Relaxed point defects in MoW6Si14N28 (R3)

Each is one defect in a periodic cell, named by the atoms that it adds and removes. Nearby atoms may have rearranged, and its site needn't be the most stable one. Unless it was free, the lattice is the bulk crystal's, which may come from another functional.

One N vacancy (Mo3N83Si42W18, charge -3), loosely relaxed in r2SCAN+rVV10:
146
Lattice="0 -4.4196 9.9396 -11.4823 -6.6293 0 0 -13.2587 0" pbc="T T T"
Mo -3.831 -15.465 -0.001
W -6.559 -14.518 0.001
W -9.29 -13.577 0.013
W -4.376 -12.63 0.002
W -7.111 -11.681 -0.001
W -2.193 -10.742 0.012
W -3.288 -5.049 0.011
W -6.014 -4.107 0
Mo -11.472 -15.484 0.082
W -2.744 -7.896 0.092
W -0.543 -5.977 0.091
N -9.294 -17.996 1.246
N -8.201 -10.422 1.249
N -10.927 -9.46 1.242
N -6.014 -8.524 1.246
N -8.756 -7.569 1.244
N -7.096 -16.1 1.257
N -9.775 -15.174 1.257
N -4.93 -14.197 1.259
N -7.647 -13.256 1.263
N 0 -13.267 1.25
N -10.339 -12.269 1.254
N -2.739 -12.326 1.262
N -5.476 -11.369 1.256
N -0.538 -10.489 1.255
N -3.332 -9.515 1.257
N -3.894 -6.61 1.255
N -6.572 -5.685 1.25
N -1.656 -4.661 1.251
N -4.385 -3.792 1.26
N -2.18 -1.888 1.252
Si -1.106 -7.566 2.139
Si -9.305 -17.984 2.978
Si -4.37 -17.055 2.994
Si -7.116 -16.094 2.99
Si -2.189 -15.162 2.985
Si -9.879 -15.131 2.981
Si -4.921 -14.206 2.99
Si -7.665 -13.26 2.998
Si -0.007 -13.252 2.984
Si -10.416 -12.346 2.979
Si -2.73 -12.305 2.998
Si -5.459 -11.361 2.99
Si -8.206 -10.427 2.981
Si -0.565 -10.381 2.98
Si -10.941 -9.481 2.974
Si -3.243 -9.451 2.983
Si -6.004 -8.523 2.977
Si -8.75 -7.576 2.973
Si -3.789 -6.635 2.981
Si -6.555 -5.682 2.983
Si -1.643 -4.774 2.977
N -10.972 -13.897 3.363
N -1.628 -9.122 3.363
N -2.168 -6.337 3.361
N -9.842 -19.572 3.471
N -7.657 -17.68 3.474
N -10.388 -16.734 3.472
N -5.47 -15.783 3.487
N -8.2 -14.837 3.495
N -0.545 -14.839 3.474
N -3.281 -13.895 3.485
N -6.014 -12.941 3.488
N -8.749 -11.994 3.491
N -1.093 -12 3.489
N -3.828 -11.051 3.492
N -6.564 -10.101 3.475
N -9.296 -9.153 3.469
N -4.378 -8.209 3.473
N -7.111 -7.263 3.471
N -4.927 -5.368 3.492
N 0 -4.415 3.469
N -2.737 -3.471 3.49
N -10.393 -21.149 6.477
N -8.203 -19.259 6.461
N -10.946 -18.315 6.51
N -6.017 -17.363 6.46
N -8.752 -16.421 6.464
N -1.095 -16.414 6.461
N -3.827 -15.466 6.466
N -6.56 -14.522 6.458
N -9.293 -13.576 6.455
N -1.637 -13.566 6.51
N -4.369 -12.629 6.477
N -7.107 -11.682 6.459
N -9.843 -10.731 6.458
N -2.18 -10.743 6.507
N -4.919 -9.791 6.465
N -7.655 -8.839 6.46
N 0.001 -8.847 6.48
N -2.737 -7.897 6.466
N -5.466 -6.947 6.462
N -0.546 -5.998 6.456
N -3.283 -5.051 6.458
Si -8.203 -14.841 6.948
Si -10.939 -13.895 6.941
Si -8.75 -11.997 6.947
Si -2.187 -6.319 6.941
Si -0.004 -4.42 6.946
Si -9.845 -19.572 6.991
Si -4.921 -18.626 6.952
Si -7.659 -17.681 6.958
Si -10.393 -16.736 6.987
Si -2.734 -16.731 6.956
Si -5.467 -15.785 6.953
Si -0.55 -14.836 6.991
Si -3.276 -13.889 6.991
Si -6.01 -12.944 6.956
Si -3.822 -11.051 6.987
Si -6.559 -10.102 6.952
Si -9.299 -9.152 6.956
Si -1.641 -9.157 6.979
Si -4.371 -8.212 6.958
Si -7.108 -7.259 6.954
Si -1.094 -11.997 7.062
N -9.297 -22.41 8.682
N -7.096 -20.517 8.682
N -9.813 -19.561 8.704
N -4.93 -18.616 8.682
N -7.652 -17.679 8.688
N -10.369 -16.743 8.704
N -2.739 -16.739 8.686
N -5.473 -15.79 8.682
N -0.567 -14.864 8.703
N -8.2 -14.847 8.677
N -10.928 -13.886 8.674
N -3.277 -13.911 8.707
N -6.006 -12.944 8.681
N -8.755 -11.987 8.676
N -3.833 -11.032 8.704
N -6.568 -10.102 8.68
N -1.663 -9.143 8.701
N -4.381 -8.216 8.688
N -2.183 -6.309 8.675
N -0.004 -4.424 8.677
N -1.098 -11.987 8.79
W -10.941 -22.739 9.934
W -8.734 -20.831 9.937
W -1.643 -18 9.936
W -9.834 -15.154 9.931
W -4.926 -14.214 9.936
Mo -7.654 -13.259 9.931
W -10.387 -12.307 9.93
W -5.475 -11.364 9.934
W -8.209 -10.415 9.933
W -1.092 -7.565 9.931

One N vacancy (Mo3N83Si42W18, charge +1), loosely relaxed in r2SCAN+rVV10:
146
Lattice="0 -4.4196 9.9396 -11.4823 -6.6293 0 0 -13.2587 0" pbc="T T T"
W -10.939 -18.308 0.001
W -8.744 -16.415 0
W -6.561 -14.521 -0.001
W -9.312 -13.584 0.001
W -1.64 -13.577 0
W -4.377 -12.622 -0.001
W -7.118 -11.679 -0.001
W -9.844 -10.739 0
W -2.184 -10.726 0
W -4.917 -9.786 -0.001
Mo -7.653 -8.839 -0.001
Mo -0.005 -8.833 0.004
W -10.388 -7.888 -0.001
W -5.468 -6.951 0
W -8.206 -5.998 -0.001
W -3.278 -5.062 0.002
W -6.011 -4.112 0
W -1.089 -3.152 0.001
Mo -3.827 -2.21 0
N -9.841 -15.159 1.247
N -4.929 -14.195 1.249
N -7.666 -13.261 1.249
N -10.408 -12.317 1.247
N -2.733 -12.308 1.25
N -5.474 -11.362 1.25
N -0.547 -10.417 1.247
N -3.273 -9.455 1.246
N -3.821 -6.642 1.247
N -1.635 -4.74 1.247
N -9.298 -17.991 1.252
N -7.102 -16.1 1.25
N -0.003 -13.257 1.252
N -8.209 -10.428 1.251
N -10.932 -9.469 1.252
N -6.004 -8.525 1.252
N -8.757 -7.569 1.252
N -6.562 -5.689 1.251
N -4.373 -3.804 1.25
N -2.178 -1.892 1.251
Si -1.095 -7.576 2.888
Si -9.293 -17.997 2.988
Si -4.374 -17.049 2.983
Si -7.107 -16.102 2.986
Si -9.84 -15.16 2.983
Si -2.187 -15.152 2.986
Si -4.922 -14.206 2.983
Si -7.658 -13.26 2.984
Si 0 -13.257 2.989
Si -10.392 -12.308 2.983
Si -2.735 -12.311 2.984
Si -5.472 -11.365 2.986
Si -8.206 -10.419 2.986
Si -0.542 -10.42 2.983
Si -10.935 -9.466 2.988
Si -3.287 -9.47 2.982
Si -6.02 -8.526 2.987
Si -8.749 -7.577 2.986
Si -3.833 -6.634 2.984
Si -6.561 -5.687 2.987
Si -1.638 -4.731 2.983
N -10.954 -13.896 3.433
N -1.635 -9.139 3.434
N -2.177 -6.326 3.434
N -9.843 -19.572 3.481
N -7.653 -17.68 3.478
N -10.389 -16.733 3.478
N -5.466 -15.786 3.475
N -8.205 -14.839 3.477
N -0.547 -14.835 3.481
N -3.281 -13.89 3.476
N -6.018 -12.943 3.476
N -8.756 -12.001 3.477
N -1.095 -11.991 3.478
N -3.827 -11.046 3.475
N -6.565 -10.104 3.479
N -9.296 -9.155 3.48
N -4.376 -8.21 3.479
N -7.109 -7.263 3.48
N -4.918 -5.371 3.478
N -0.001 -4.418 3.477
N -2.733 -3.476 3.476
N -10.389 -21.152 6.461
N -8.202 -19.259 6.467
N -10.938 -18.312 6.461
N -6.017 -17.363 6.467
N -8.752 -16.418 6.465
N -1.094 -16.414 6.466
N -3.828 -15.468 6.468
N -6.564 -14.522 6.464
N -9.297 -13.575 6.462
N -1.639 -13.572 6.461
N -4.374 -12.628 6.458
N -7.109 -11.683 6.464
N -9.843 -10.733 6.463
N -2.185 -10.733 6.458
N -4.921 -9.789 6.466
N -7.654 -8.841 6.466
N 0 -8.839 6.46
N -2.734 -7.893 6.467
N -5.466 -6.947 6.468
N -0.546 -5.997 6.463
N -3.28 -5.052 6.465
Si -9.844 -19.574 6.942
Si -10.392 -16.733 6.939
Si -0.547 -14.835 6.943
Si -3.28 -13.889 6.94
Si -3.827 -11.051 6.939
Si -9.295 -9.156 6.95
Si -1.64 -9.154 6.941
Si 0 -4.419 6.95
Si -4.922 -18.625 6.954
Si -7.657 -17.68 6.953
Si -2.735 -16.731 6.953
Si -5.471 -15.784 6.951
Si -8.204 -14.838 6.951
Si -10.936 -13.889 6.95
Si -6.016 -12.944 6.95
Si -8.749 -11.996 6.951
Si -1.094 -11.996 6.954
Si -6.563 -10.105 6.951
Si -4.374 -8.209 6.955
Si -7.107 -7.263 6.952
Si -2.186 -6.313 6.953
N -9.3 -22.409 8.689
N -7.102 -20.521 8.69
N -9.848 -19.578 8.685
N -4.928 -18.615 8.69
N -7.666 -17.681 8.692
N -10.41 -16.736 8.682
N -2.733 -16.729 8.691
N -5.474 -15.781 8.689
N -8.21 -14.848 8.688
N -0.545 -14.831 8.686
N -10.932 -13.891 8.689
N -3.274 -13.871 8.683
N -6.001 -12.944 8.688
N -8.757 -11.988 8.688
N -1.1 -11.985 8.695
N -3.819 -11.064 8.683
N -6.562 -10.108 8.689
N -1.632 -9.161 8.684
N -4.373 -8.224 8.692
N -2.177 -6.312 8.689
N -0.002 -4.418 8.688
W -2.73 -12.307 9.932
W -0.552 -10.414 9.934

One N vacancy (Mo3N83Si42W18, charge -1, atomic moments summing to 1.6 μB), loosely relaxed in r2SCAN+rVV10:
146
Lattice="0 -4.4196 9.9396 -11.4823 -6.6293 0 0 -13.2587 0" pbc="T T T"
Mo -11.468 -15.484 0.028
W -6.556 -14.52 0.001
W -9.297 -13.576 0.007
W -1.639 -13.58 0
W -4.377 -12.624 0.001
W -7.116 -11.681 0
W -2.191 -10.736 0.006
W -2.741 -7.897 0.047
W -0.542 -5.987 0.045
W -3.285 -5.05 0.009
W -6.013 -4.108 0.002
Mo -3.829 -2.211 0.001
N -9.295 -17.996 1.249
N -9.804 -15.169 1.248
N -0.54 -10.456 1.248
N -10.93 -9.466 1.249
N -8.758 -7.568 1.249
N -7.101 -16.099 1.255
N -4.927 -14.196 1.255
N -7.654 -13.259 1.257
N 0 -13.261 1.252
N -10.367 -12.287 1.251
N -2.736 -12.319 1.256
N -5.476 -11.364 1.254
N -8.206 -10.425 1.252
N -3.309 -9.491 1.253
N -6.01 -8.526 1.25
N -3.864 -6.624 1.253
N -6.566 -5.686 1.253
N -1.645 -4.696 1.251
N -4.381 -3.797 1.259
N -2.179 -1.891 1.253
Si -1.109 -7.562 2.503
Si -9.299 -17.99 2.982
Si -4.375 -17.049 2.991
Si -7.114 -16.096 2.989
Si -2.189 -15.156 2.987
Si -9.861 -15.146 2.976
Si -4.923 -14.204 2.987
Si -7.661 -13.259 2.991
Si -0.004 -13.252 2.987
Si -10.405 -12.324 2.979
Si -2.733 -12.307 2.99
Si -5.465 -11.361 2.989
Si -8.208 -10.423 2.985
Si -0.553 -10.399 2.976
Si -10.938 -9.472 2.982
Si -3.268 -9.459 2.981
Si -6.014 -8.524 2.982
Si -8.751 -7.576 2.981
Si -3.817 -6.632 2.984
Si -6.559 -5.683 2.987
Si -1.643 -4.747 2.981
N -10.987 -13.9 3.359
N -1.625 -9.108 3.361
N -2.167 -6.339 3.374
N -9.843 -19.571 3.477
N -7.656 -17.679 3.477
N -10.389 -16.732 3.474
N -5.471 -15.782 3.483
N -8.209 -14.835 3.487
N -0.547 -14.834 3.479
N -3.282 -13.891 3.482
N -6.016 -12.94 3.484
N -8.756 -11.999 3.487
N -1.095 -11.989 3.484
N -3.825 -11.045 3.487
N -6.566 -10.102 3.479
N -9.297 -9.154 3.476
N -4.378 -8.208 3.478
N -7.111 -7.262 3.477
N -4.922 -5.368 3.489
N -0.002 -4.416 3.475
N -2.737 -3.473 3.488
N -10.39 -21.151 6.468
N -8.2 -19.259 6.462
N -10.942 -18.314 6.488
N -6.016 -17.364 6.463
N -8.751 -16.42 6.464
N -1.095 -16.416 6.461
N -3.827 -15.468 6.468
N -6.562 -14.523 6.462
N -9.296 -13.576 6.458
N -1.638 -13.569 6.488
N -4.371 -12.629 6.47
N -7.108 -11.683 6.462
N -9.843 -10.733 6.46
N -2.182 -10.739 6.487
N -4.919 -9.791 6.467
N -7.654 -8.841 6.462
N 0 -8.845 6.472
N -2.734 -7.897 6.468
N -5.465 -6.947 6.465
N -0.546 -5.999 6.459
N -3.28 -5.053 6.461
Si -10.938 -13.894 6.947
Si -8.75 -11.997 6.95
Si -2.185 -6.318 6.948
Si -0.002 -4.421 6.948
Si -9.842 -19.573 6.966
Si -4.92 -18.627 6.953
Si -7.656 -17.681 6.955
Si -10.391 -16.736 6.966
Si -2.733 -16.732 6.954
Si -5.468 -15.785 6.953
Si -8.203 -14.84 6.951
Si -0.548 -14.837 6.966
Si -3.277 -13.89 6.968
Si -6.013 -12.944 6.954
Si -1.092 -11.998 7.015
Si -3.823 -11.052 6.969
Si -6.56 -10.104 6.952
Si -9.296 -9.154 6.952
Si -1.64 -9.157 6.965
Si -4.372 -8.211 6.958
Si -7.106 -7.262 6.952
N -9.296 -22.413 8.684
N -7.098 -20.519 8.685
N -9.82 -19.566 8.691
N -4.927 -18.616 8.687
N -7.655 -17.681 8.689
N -10.385 -16.741 8.695
N -2.736 -16.737 8.689
N -5.475 -15.785 8.686
N -0.561 -14.856 8.691
N -8.204 -14.846 8.683
N -10.931 -13.89 8.682
N -3.274 -13.896 8.697
N -6.004 -12.944 8.685
N -8.757 -11.988 8.682
N -3.824 -11.044 8.699
N -6.563 -10.104 8.685
N -1.65 -9.154 8.697
N -4.378 -8.22 8.691
N -2.181 -6.311 8.683
N -0.002 -4.422 8.683
N -1.099 -11.99 8.75
W -10.939 -22.732 9.935
W -8.74 -20.837 9.936
W -9.838 -15.156 9.935
W -4.92 -14.209 9.938
Mo -7.656 -13.256 9.936
W -10.389 -12.311 9.935
W -5.473 -11.369 9.938
W -8.203 -10.418 9.937
W -1.091 -7.568 9.936

One N vacancy (Mo3N83Si42W18, charge -2, atomic moments summing to 0.8 μB), loosely relaxed in r2SCAN+rVV10:
146
Lattice="0 -4.4196 9.9396 -11.4823 -6.6293 0 0 -13.2587 0" pbc="T T T"
Mo -3.829 -15.466 0.002
W -6.557 -14.516 0.002
W -9.296 -13.582 0.009
W -4.379 -12.625 0.002
W -7.114 -11.681 0.001
W -2.184 -10.74 0.009
W -5.473 -6.947 0
W -3.287 -5.046 0.012
W -6.014 -4.108 0.002
Mo -11.463 -15.494 0.056
W -2.737 -7.87 0.072
W -0.572 -5.984 0.068
N -9.294 -17.998 1.246
N -9.778 -15.178 1.247
N -10.368 -12.28 1.248
N -0.536 -10.485 1.247
N -10.93 -9.464 1.247
N -6.012 -8.525 1.25
N -8.756 -7.569 1.248
N -7.096 -16.098 1.256
N -4.929 -14.195 1.257
N -7.653 -13.257 1.259
N 0 -13.268 1.252
N -2.739 -12.32 1.258
N -5.475 -11.363 1.255
N -8.206 -10.425 1.25
N -3.315 -9.489 1.251
N -3.878 -6.611 1.261
N -6.569 -5.686 1.254
N -1.657 -4.677 1.258
N -4.385 -3.792 1.262
N -2.18 -1.888 1.254
Si -1.079 -7.592 2.315
Si -9.303 -17.986 2.978
Si -4.374 -17.05 2.996
Si -7.117 -16.092 2.99
Si -2.191 -15.159 2.988
Si -9.872 -15.14 2.967
Si -4.923 -14.202 2.99
Si -7.666 -13.259 2.993
Si -0.008 -13.25 2.987
Si -10.414 -12.329 2.976
Si -2.732 -12.303 2.993
Si -5.464 -11.359 2.989
Si -8.209 -10.423 2.983
Si -0.558 -10.388 2.968
Si -10.942 -9.474 2.98
Si -3.26 -9.452 2.979
Si -6.01 -8.521 2.981
Si -8.752 -7.574 2.978
Si -3.797 -6.628 2.993
Si -6.557 -5.681 2.987
Si -1.649 -4.765 2.989
N -10.987 -13.896 3.34
N -1.628 -9.105 3.342
N -2.161 -6.345 3.376
N -9.844 -19.57 3.474
N -7.658 -17.677 3.476
N -10.391 -16.731 3.468
N -5.472 -15.78 3.486
N -8.209 -14.834 3.491
N -0.549 -14.834 3.478
N -3.283 -13.89 3.483
N -6.018 -12.938 3.485
N -8.758 -11.996 3.486
N -1.096 -11.99 3.487
N -3.828 -11.043 3.486
N -6.567 -10.1 3.477
N -9.298 -9.152 3.474
N -4.38 -8.206 3.477
N -7.113 -7.261 3.475
N -4.925 -5.365 3.494
N -0.004 -4.413 3.474
N -2.739 -3.471 3.494
N -10.39 -21.151 6.472
N -8.2 -19.26 6.46
N -10.942 -18.317 6.499
N -6.016 -17.363 6.463
N -8.752 -16.421 6.466
N -1.094 -16.417 6.46
N -11.481 -15.477 6.475
N -3.826 -15.467 6.469
N -6.561 -14.523 6.462
N -9.295 -13.577 6.457
N -1.635 -13.569 6.499
N -4.369 -12.63 6.474
N -7.107 -11.683 6.461
N -9.842 -10.734 6.457
N -2.179 -10.743 6.497
N -4.918 -9.792 6.467
N -7.653 -8.841 6.46
N -2.735 -7.899 6.468
N -5.464 -6.947 6.462
N -0.545 -6.001 6.458
N -3.281 -5.052 6.46
Si -10.939 -13.896 6.945
Si -8.749 -11.998 6.949
Si -2.185 -6.319 6.944
Si -0.002 -4.422 6.946
Si -9.841 -19.574 6.979
Si -4.92 -18.626 6.953
Si -7.657 -17.681 6.957
Si -10.392 -16.739 6.981
Si -2.733 -16.732 6.955
Si -5.466 -15.784 6.954
Si -8.204 -14.842 6.95
Si -0.547 -14.839 6.979
Si -3.274 -13.89 6.984
Si -6.011 -12.945 6.956
Si -1.091 -12 7.04
Si -3.822 -11.052 6.976
Si -6.559 -10.104 6.953
Si -9.296 -9.155 6.953
Si -1.639 -9.158 6.97
Si -4.371 -8.212 6.959
Si -7.105 -7.261 6.951
N -9.295 -22.415 8.681
N -7.092 -20.518 8.682
N -9.808 -19.564 8.697
N -4.927 -18.615 8.685
N -7.655 -17.679 8.689
N -10.384 -16.744 8.703
N -2.739 -16.737 8.687
N -5.473 -15.784 8.685
N -0.565 -14.868 8.697
N -8.204 -14.849 8.681
N -10.931 -13.89 8.679
N -3.271 -13.896 8.705
N -6.004 -12.944 8.684
N -8.755 -11.989 8.679
N -3.828 -11.042 8.702
N -6.564 -10.105 8.683
N -1.653 -9.149 8.699
N -4.381 -8.216 8.69
N -2.182 -6.309 8.68
N -0.003 -4.429 8.678
N -1.096 -11.993 8.771
W -10.94 -22.744 9.932
W -8.729 -20.837 9.934
W -1.642 -17.998 9.938
W -9.841 -15.156 9.934
W -4.92 -14.206 9.938
Mo -7.656 -13.259 9.935
W -10.386 -12.311 9.934
W -8.205 -10.417 9.935
W -1.093 -7.567 9.936

One Si vacancy (Mo3N84Si41W18, charge -4), loosely relaxed in r2SCAN+rVV10:
146
Lattice="0 -4.4196 9.9396 -11.4823 -6.6293 0 0 -13.2587 0" pbc="T T T"
W -8.751 -16.411 0.005
W -6.561 -14.519 0.001
W -9.306 -13.581 0.01
W -2.185 -10.728 0.01
W -4.912 -9.779 0.003
Mo -0.018 -8.815 0.002
W -2.701 -7.882 0.007
W -5.46 -6.951 -0.001
N -11.478 -19.896 1.231
N -9.299 -17.994 1.243
N -7.097 -16.106 1.247
N -4.927 -14.197 1.249
N -2.735 -12.316 1.249
N -5.482 -11.362 1.245
N -8.207 -10.418 1.234
N -10.93 -9.466 1.227
N -6.009 -8.521 1.242
N -8.758 -7.568 1.23
N -1.098 -7.566 1.173
N -6.572 -5.689 1.239
N -4.374 -3.8 1.246
N -2.171 -1.886 1.23
N -9.837 -15.148 1.268
N -7.659 -13.259 1.254
N -10.397 -12.318 1.258
N -0.556 -10.421 1.265
N -3.272 -9.465 1.266
N -3.822 -6.629 1.261
N -1.641 -4.734 1.25
Si -9.319 -17.971 2.98
Si -4.351 -17.068 2.992
Si -7.101 -16.103 2.984
Si -9.9 -15.098 3.041
Si -2.187 -15.146 2.967
Si -4.921 -14.207 2.985
Si -7.685 -13.268 3.002
Si -0.001 -13.265 2.967
Si -10.421 -12.388 3.034
Si -2.728 -12.285 2.996
Si -5.475 -11.369 2.982
Si -8.199 -10.415 2.968
Si -0.599 -10.354 3.039
Si -10.944 -9.499 2.964
Si -3.204 -9.449 3.042
Si -5.985 -8.516 2.977
Si -8.75 -7.576 2.962
Si -3.747 -6.617 3.036
Si -6.567 -5.681 2.974
Si -1.66 -4.809 3.027
N -9.838 -19.575 3.455
N -7.667 -17.683 3.462
N -10.39 -16.737 3.477
N -5.455 -15.791 3.47
N -8.165 -14.862 3.475
N -0.537 -14.846 3.451
N -3.28 -13.881 3.465
N -6.025 -12.95 3.473
N -8.723 -11.961 3.467
N -1.078 -12.039 3.466
N -3.867 -11.069 3.468
N -11.478 -11.043 3.465
N -6.562 -10.09 3.461
N -9.297 -9.149 3.451
N -4.379 -8.205 3.477
N -7.115 -7.266 3.457
N -4.966 -5.361 3.467
N -2.73 -3.428 3.461
N -10.748 -13.854 3.665
N -1.703 -9.333 3.665
N -2.309 -6.165 3.656
N -10.391 -21.15 6.464
N -8.202 -19.258 6.463
N -10.931 -18.315 6.45
N -6.02 -17.36 6.464
N -8.747 -16.419 6.462
N -1.097 -16.413 6.461
N -11.477 -15.479 6.464
N -3.83 -15.466 6.466
N -6.558 -14.521 6.461
N -9.279 -13.572 6.465
N -1.643 -13.583 6.45
N -4.373 -12.63 6.462
N -7.103 -11.679 6.457
N -9.84 -10.728 6.456
N -2.196 -10.743 6.457
N -4.923 -9.788 6.462
N -7.655 -8.837 6.462
N -2.744 -7.893 6.462
N -5.47 -6.943 6.465
N -0.543 -5.99 6.457
N -3.292 -5.039 6.472
Si -8.202 -14.839 6.947
Si -10.935 -13.893 6.904
Si -8.747 -11.996 6.941
Si -1.096 -11.997 6.932
Si -1.642 -9.157 6.918
Si -2.188 -6.314 6.909
Si -0.002 -4.421 6.94
Si -9.846 -19.571 6.967
Si -4.922 -18.622 6.954
Si -7.659 -17.678 6.959
Si -10.393 -16.734 6.955
Si -2.737 -16.73 6.954
Si -5.468 -15.783 6.956
Si -0.551 -14.837 6.965
Si -3.278 -13.889 6.964
Si -6.011 -12.943 6.953
Si -3.824 -11.05 6.959
Si -6.558 -10.102 6.951
Si -9.298 -9.152 6.954
Si -4.371 -8.208 6.951
Si -7.107 -7.259 6.958
N -1.098 -11.993 8.647
N -9.3 -22.404 8.679
N -7.106 -20.517 8.684
N -9.833 -19.571 8.688
N -4.934 -18.615 8.683
N -7.659 -17.683 8.686
N -10.389 -16.746 8.681
N -2.738 -16.727 8.683
N -5.471 -15.78 8.683
N -8.204 -14.853 8.675
N -0.555 -14.84 8.686
N -10.928 -13.89 8.654
N -3.273 -13.888 8.688
N -6 -12.942 8.678
N -8.752 -11.981 8.668
N -3.828 -11.052 8.684
N -6.562 -10.106 8.677
N -1.647 -9.157 8.664
N -4.381 -8.219 8.681
N -2.179 -6.31 8.658
N -0.001 -4.41 8.67
W -10.943 -22.719 9.938
W -1.64 -17.996 9.923
W -4.379 -17.043 9.938
W -7.116 -16.101 9.935
W -9.849 -15.161 9.928
Mo -7.654 -13.258 9.922
W -10.387 -12.31 9.914
W -8.207 -10.412 9.926
W -0.561 -10.443 9.936
W -3.276 -9.477 9.938
W -6.013 -8.53 9.935
W -1.087 -7.58 9.918
Mo -3.824 -6.629 9.929

One Si vacancy (Mo3N84Si41W18, charge -3, atomic moments summing to 0.8 μB), loosely relaxed in r2SCAN+rVV10:
146
Lattice="0 -4.4196 9.9396 -11.4823 -6.6293 0 0 -13.2587 0" pbc="T T T"
W -10.947 -18.305 -0.001
W -8.747 -16.406 0.005
W -6.56 -14.519 0
W -9.297 -13.579 0.01
W -2.188 -10.736 0.011
W -4.91 -9.787 0.003
Mo -0.009 -8.827 0.011
W -2.716 -7.887 0.012
W -5.462 -6.943 -0.001
W -0.554 -6.007 0.004
W -3.283 -5.05 0
N -1.098 -7.565 1.142
N -11.478 -19.898 1.231
N -9.302 -17.991 1.242
N -7.096 -16.105 1.245
N -4.926 -14.197 1.247
N -2.735 -12.32 1.248
N -5.481 -11.364 1.243
N -8.205 -10.417 1.233
N -10.931 -9.47 1.227
N -6.004 -8.521 1.24
N -8.758 -7.568 1.231
N -6.574 -5.688 1.238
N -1.647 -4.726 1.246
N -4.377 -3.797 1.245
N -2.173 -1.886 1.229
N -9.829 -15.148 1.262
N -7.655 -13.258 1.253
N -10.389 -12.315 1.254
N -0.558 -10.43 1.26
N -3.276 -9.472 1.261
N -3.828 -6.623 1.256
Si -9.317 -17.973 2.981
Si -4.353 -17.067 2.993
Si -7.101 -16.104 2.984
Si -9.897 -15.1 3.045
Si -2.187 -15.146 2.969
Si -4.921 -14.206 2.985
Si -7.683 -13.267 3.002
Si 0 -13.265 2.97
Si -10.419 -12.384 3.038
Si -2.728 -12.287 2.997
Si -5.475 -11.368 2.982
Si -8.2 -10.415 2.97
Si -0.596 -10.357 3.043
Si -10.943 -9.497 2.967
Si -3.208 -9.45 3.046
Si -5.988 -8.516 2.978
Si -8.75 -7.576 2.964
Si -3.751 -6.617 3.04
Si -6.568 -5.682 2.975
Si -1.66 -4.805 3.032
N -9.839 -19.575 3.455
N -7.666 -17.683 3.461
N -10.39 -16.736 3.474
N -5.456 -15.79 3.469
N -8.167 -14.861 3.472
N -0.537 -14.845 3.451
N -3.28 -13.882 3.465
N -6.024 -12.95 3.472
N -8.725 -11.963 3.465
N -1.078 -12.036 3.465
N -3.865 -11.067 3.467
N -11.479 -11.043 3.463
N -6.562 -10.09 3.459
N -9.297 -9.149 3.451
N -4.379 -8.205 3.474
N -7.115 -7.266 3.456
N -4.964 -5.362 3.465
N -2.73 -3.431 3.46
N -10.765 -13.857 3.643
N -1.698 -9.317 3.644
N -2.299 -6.178 3.635
N -10.392 -21.149 6.467
N -8.202 -19.258 6.465
N -10.932 -18.314 6.457
N -6.019 -17.36 6.464
N -8.748 -16.418 6.464
N -1.096 -16.413 6.463
N -11.478 -15.479 6.466
N -3.83 -15.466 6.467
N -6.558 -14.52 6.463
N -9.281 -13.572 6.465
N -1.642 -13.582 6.458
N -4.371 -12.63 6.466
N -7.103 -11.68 6.459
N -9.84 -10.728 6.457
N -2.194 -10.743 6.462
N -4.922 -9.788 6.464
N -7.656 -8.838 6.464
N -2.744 -7.894 6.464
N -5.471 -6.944 6.466
N -0.543 -5.991 6.459
N -3.291 -5.041 6.471
Si -8.202 -14.837 6.947
Si -10.935 -13.893 6.907
Si -8.747 -11.996 6.94
Si -1.096 -11.997 6.937
Si -1.643 -9.156 6.918
Si -4.372 -8.207 6.95
Si -2.187 -6.314 6.91
Si -0.002 -4.421 6.94
Si -9.845 -19.571 6.964
Si -4.922 -18.623 6.952
Si -7.658 -17.678 6.956
Si -10.392 -16.734 6.953
Si -2.736 -16.731 6.952
Si -5.468 -15.783 6.954
Si -0.55 -14.838 6.963
Si -3.278 -13.89 6.962
Si -6.01 -12.943 6.953
Si -3.825 -11.049 6.956
Si -6.559 -10.102 6.95
Si -9.298 -9.152 6.954
Si -7.107 -7.259 6.956
N -9.304 -22.401 8.683
N -7.105 -20.517 8.686
N -9.83 -19.569 8.692
N -4.933 -18.615 8.683
N -7.656 -17.682 8.686
N -10.385 -16.745 8.685
N -2.738 -16.73 8.683
N -5.471 -15.782 8.684
N -8.202 -14.85 8.677
N -0.557 -14.845 8.691
N -10.929 -13.895 8.659
N -3.273 -13.892 8.691
N -5.995 -12.941 8.682
N -8.752 -11.982 8.67
N -1.098 -11.991 8.658
N -3.829 -11.048 8.688
N -6.564 -10.105 8.68
N -1.65 -9.155 8.669
N -4.383 -8.217 8.681
N -2.18 -6.311 8.661
N 0 -4.413 8.673
W -1.639 -17.998 9.924
W -4.377 -17.043 9.937
W -7.116 -16.1 9.934
W -9.842 -15.163 9.928
Mo -7.651 -13.255 9.923
W -10.387 -12.312 9.916
W -8.21 -10.412 9.927
W -6.013 -8.53 9.935
W -1.093 -7.578 9.919
Mo -3.825 -6.628 9.929
